Relaxed surfaces of NiMg9Ag6 (Pm-3m)

Miller indices refer to the conventional cell with roughly a = 6.6 Å. A slab's termination, or an adsorbate's site, needn't be the most stable one. Unless it was free, the lattice is the bulk crystal's, which may come from another functional.

A (110) slab (12 Ag, 18 Mg and 2 Ni atoms), relaxed in RPBE with the first 16 atoms held:
32
Lattice="6.7433 0 0 0 9.5365 0 0 0 21.6847" pbc="T T F"
Ag 0 0 9.716
Mg 3.372 0 9.716
Mg 1.592 2.516 9.716
Mg 5.151 2.516 9.716
Ni 0 4.768 9.716
Ag 3.372 4.768 9.716
Mg 1.592 7.02 9.716
Mg 5.151 7.02 9.716
Mg 1.592 4.768 11.968
Mg 5.151 4.768 11.968
Ag 0 2.384 12.101
Ag 3.372 2.384 12.101
Ag 0 7.152 12.101
Ag 3.372 7.152 12.101
Mg 1.592 0 12.233
Mg 5.151 0 12.233
Mg 1.637 0 7.175
Mg 5.106 0 7.175
Ag 0 2.381 7.36
Mg 1.642 4.768 7.443
Mg 5.102 4.768 7.443
Ag 0 7.155 7.36
Ag 3.372 2.323 7.478
Ag 3.372 7.214 7.478
Ni 0 0 14.246
Ag 0 4.768 14.421
Ag 3.372 0 14.484
Mg 1.574 2.202 14.538
Mg 5.17 2.202 14.538
Mg 1.574 7.335 14.538
Mg 5.17 7.335 14.538
Mg 3.372 4.768 14.57

A (110) slab (12 Ag, 18 Mg and 2 Ni atoms), relaxed in RPBE with the first 16 atoms held:
32
Lattice="6.7433 0 0 0 9.5365 0 0 0 21.6847" pbc="T T F"
Mg 1.637 0 5.925
Mg 5.106 0 5.925
Ag 0 2.381 6.11
Ag 0 7.155 6.11
Ag 3.372 2.323 6.228
Mg 1.642 4.768 6.193
Mg 5.102 4.768 6.193
Ag 3.372 7.214 6.228
Ag 0 0 8.466
Mg 3.372 0 8.466
Mg 1.592 2.516 8.466
Mg 5.151 2.516 8.466
Ni 0 4.768 8.466
Ag 3.372 4.768 8.466
Mg 1.592 7.02 8.466
Mg 5.151 7.02 8.466
Mg 1.599 4.768 10.735
Mg 5.144 4.768 10.735
Ag 3.372 2.405 10.835
Ag 3.372 7.132 10.835
Mg 1.647 0 10.914
Mg 5.096 0 10.914
Ag 0 2.359 10.864
Ag 0 7.178 10.864
Ni 0 0 12.902
Ag 3.372 0 13.214
Ag 0 4.768 13.184
Mg 1.577 2.191 13.272
Mg 5.167 2.191 13.272
Mg 3.372 4.768 13.34
Mg 1.577 7.345 13.272
Mg 5.167 7.345 13.272

A (110) slab with H added as an adsorbate (12 Ag, 1 H, 18 Mg and 2 Ni atoms), relaxed in RPBE with the first 16 atoms held:
33
Lattice="6.7433 0 0 0 9.5365 0 0 0 21.6847" pbc="T T F"
Mg 1.637 0 5.925
Mg 5.106 0 5.925
Ag 0 2.381 6.11
Ag 0 7.155 6.11
Ag 3.372 2.323 6.228
Mg 1.642 4.768 6.193
Mg 5.102 4.768 6.193
Ag 3.372 7.214 6.228
Ag 0 0 8.466
Mg 3.372 0 8.466
Mg 1.592 2.516 8.466
Mg 5.151 2.516 8.466
Ni 0 4.768 8.466
Ag 3.372 4.768 8.466
Mg 1.592 7.02 8.466
Mg 5.151 7.02 8.466
Mg 1.608 4.792 10.711
Ag 0.021 2.415 10.844
Mg 5.127 4.775 10.768
Ag 3.37 7.161 10.815
Mg 1.618 0.004 10.926
Mg 5.128 0.02 10.871
Ag 3.353 2.398 10.875
Ag 6.742 7.195 10.919
Ni 6.668 9.508 12.986
Ag 0.095 4.736 13.158
Ag 3.466 9.485 13.164
Mg 1.568 2.075 13.315
Mg 5.174 2.202 13.267
Mg 5.151 7.231 13.29
Mg 1.588 7.352 13.309
Mg 3.264 4.71 13.429
H 6.694 1.032 14.164

A (110) slab with H added as an adsorbate (12 Ag, 1 H, 18 Mg and 2 Ni atoms), relaxed in RPBE with the first 16 atoms held:
33
Lattice="6.7433 0 0 0 9.5365 0 0 0 21.6847" pbc="T T F"
Mg 1.637 0 5.925
Mg 5.106 0 5.925
Ag 0 2.381 6.11
Ag 0 7.155 6.11
Ag 3.372 2.323 6.228
Mg 1.642 4.768 6.193
Mg 5.102 4.768 6.193
Ag 3.372 7.214 6.228
Ag 0 0 8.466
Mg 3.372 0 8.466
Mg 1.592 2.516 8.466
Mg 5.151 2.516 8.466
Ni 0 4.768 8.466
Ag 3.372 4.768 8.466
Mg 1.592 7.02 8.466
Mg 5.151 7.02 8.466
Mg 1.606 4.768 10.735
Mg 5.137 4.768 10.735
Mg 1.623 0 10.87
Mg 5.12 0 10.87
Ag 0 2.361 10.914
Ag 3.372 2.393 10.87
Ag 3.372 7.143 10.87
Ag 0 7.176 10.914
Ni 0 0 12.951
Ag 3.372 0 13.109
Ag 0 4.768 13.178
Mg 1.565 2.155 13.33
Mg 5.178 2.155 13.33
Mg 1.565 7.381 13.33
Mg 5.178 7.381 13.33
Mg 3.372 4.768 13.408
H 0 0 14.469
